Relaxed crystal structures

NaBi(SO4)2 (C2/m), relaxed in r2SCAN:
{"group": "C2/m", "cell": {"a": 8.351, "b": 5.435, "c": 7.542, "beta": 90.25}, "sites": [["Na", "2a", 0, 0, 0], ["Bi", "2c", 0, 0, 0.5], ["S", "4i", 0.3622, 0, 0.2586], ["O", "4i", 0.2573, 0, 0.1071], ["O", "4i", 0.2762, 0, 0.4326], ["O", "8j", 0.0325, 0.2764, 0.742]]}

NaAl(SO4)2 (C2/m), relaxed in r2SCAN:
{"group": "C2/m", "cell": {"a": 7.861, "b": 5.042, "c": 7.038, "beta": 87.59}, "sites": [["Na", "2a", 0, 0, 0], ["Al", "2c", 0, 0, 0.5], ["S", "4i", 0.3611, 0, 0.284], ["O", "4i", 0.2934, 0, 0.0972], ["O", "4i", 0.2308, 0, 0.441], ["O", "8j", 0.0296, 0.2604, 0.6926]]}

NaLiSO4 (I-4), relaxed in r2SCAN:
{"group": "I-4", "cell": {"a": 5.06, "c": 6.481}, "sites": [["S", "2a", 0, 0, 0], ["Na", "2b", 0, 0, 0.5], ["Li", "2c", 0, 0.5, 0.25], ["O", "8g", 0.1462, 0.1904, 0.1311]]}

NaBS2O8 (P-4), relaxed in r2SCAN:
{"group": "P-4", "cell": {"a": 4.2, "c": 8.136}, "sites": [["B", "1a", 0, 0, 0], ["Na", "1b", 0, 0, 0.5], ["S", "2g", 0, 0.5, 0.791], ["O", "4h", 0.2552, 0.1608, 0.0948], ["O", "4h", 0.3344, 0.7638, 0.3034]]}

NaBS2O8 (P1), relaxed in r2SCAN:
{"group": "P1", "cell": {"a": 4.241, "b": 4.243, "c": 8.133, "alpha": 77, "beta": 74.62, "gamma": 89.98}, "sites": [["B", "1a", 0, 0, 0], ["Na", "1a", 0.7806, 0.239, 0.4996], ["S", "1a", 0.3846, 0.896, 0.2221], ["S", "1a", 0.109, 0.5967, 0.778], ["O", "1a", 0.2032, 0.1113, 0.1012], ["O", "1a", 0.6951, 0.7984, 0.1007], ["O", "1a", 0.2077, 0.7902, 0.8981], ["O", "1a", 0.8932, 0.2978, 0.9005], ["O", "1a", 0.1756, 0.6128, 0.3143], ["O", "1a", 0.4854, 0.086, 0.326], ["O", "1a", 0.9142, 0.7953, 0.6826], ["O", "1a", 0.3955, 0.4812, 0.6774]]}

NaBS2O8 (I-4), relaxed in r2SCAN:
{"group": "I-4", "cell": {"a": 4.245, "c": 15.255}, "sites": [["B", "2a", 0, 0, 0], ["Na", "2c", 0, 0.5, 0.25], ["S", "4f", 0, 0.5, 0.889], ["O", "8g", 0.2543, 0.1564, 0.0504], ["O", "8g", 0.3422, 0.7607, 0.1599]]}

Na2S2O7 (C2), relaxed in r2SCAN:
{"group": "I2", "cell": {"a": 7.546, "b": 5.747, "c": 9.008, "beta": 92.37}, "sites": [["O", "2a", 0, 0.178, 0], ["S", "4c", 0.1894, 0.0352, 0.0013], ["O", "4c", 0.3104, 0.2192, 0.9627], ["O", "4c", 0.2218, 0.9574, 0.1539], ["O", "4c", 0.1669, 0.851, 0.8936], ["Na", "4c", 0.0309, 0.7323, 0.2902]]}

NaLiS2O7 (P1), relaxed in r2SCAN:
{"group": "P1", "cell": {"a": 5.712, "b": 4.976, "c": 7.053, "alpha": 108.64, "beta": 52.67, "gamma": 103.83}, "sites": [["S", "1a", 0.065, 0.137, 0.19], ["S", "1a", 1.0306, 0.9102, 0.7724], ["O", "1a", 0.9876, 0.1687, 0.0067], ["O", "1a", 0.8459, 0.3167, 0.4161], ["O", "1a", 0.9783, 1.0604, 0.6584], ["O", "1a", 0.0297, 0.8402, 0.1843], ["O", "1a", 0.3654, 0.2595, 0.0873], ["O", "1a", 0.8043, 0.6922, 0.8839], ["O", "1a", 0.3292, -0.1718, 0.6326], ["Li", "1a", 0.6957, 0.3091, 0.7492], ["Na", "1a", 0.6277, 0.5318, 0.261]]}
